Relaxed crystal structures

BN (R3m), relaxed in r2SCAN+rVV10:
{"group": "R3m", "cell": {"a": 2.5, "c": 9.759}, "sites": [["B", "3a", 0, 0, 0], ["N", "3a", 0, 0, 0.333]]}

BSe (R-3m), relaxed in r2SCAN+D4:
{"group": "R-3m", "cell": {"a": 3.253, "c": 21.362}, "sites": [["B", "6c", 0, 0, 0.0393], ["Se", "6c", 0, 0, 0.251]]}

BSe (R3m), relaxed in r2SCAN+D4:
{"group": "R3m", "cell": {"a": 3.235, "c": 21.661}, "sites": [["B", "3a", 0, 0, 0.0395], ["B", "3a", 0, 0, 0.9606], ["Se", "3a", 0, 0, 0.7493], ["Se", "3a", 0, 0, 0.5841]]}

BO (R-3m), relaxed in r2SCAN+D4:
{"group": "R-3m", "cell": {"a": 7.772, "c": 8.69}, "sites": [["B", "18h", 0.4366, 0.5634, -0.0037], ["O", "18h", 0.2315, 0.7685, -0.004]]}

BN (P-3c1), relaxed in r2SCAN+D4:
{"group": "P-3c1", "cell": {"a": 6.61, "c": 13.404}, "sites": [["B", "4d", "1/3", "2/3", 0.1236], ["B", "12g", 0.4762, 0.0953, 0.1233], ["B", "12g", 0.1904, 0.2381, 0.123], ["N", "4d", "2/3", "1/3", 0.1236], ["N", "12g", 0.5238, 0.9047, 0.1235], ["N", "12g", 0.8096, 0.7618, 0.1229]]}

BS (P-62c), relaxed in r2SCAN+D4:
{"group": "P-62c", "cell": {"a": 8.02, "c": 14.283}, "sites": [["B", "4f", "1/3", "2/3", 0.1897], ["B", "12i", 0.4765, 0.0953, 0.1896], ["B", "12i", 0.1904, 0.2384, 0.1897], ["S", "4f", "2/3", "1/3", 0.1303], ["S", "12i", 0.5237, 0.9045, 0.1304], ["S", "12i", 0.8098, 0.7617, 0.1307]]}
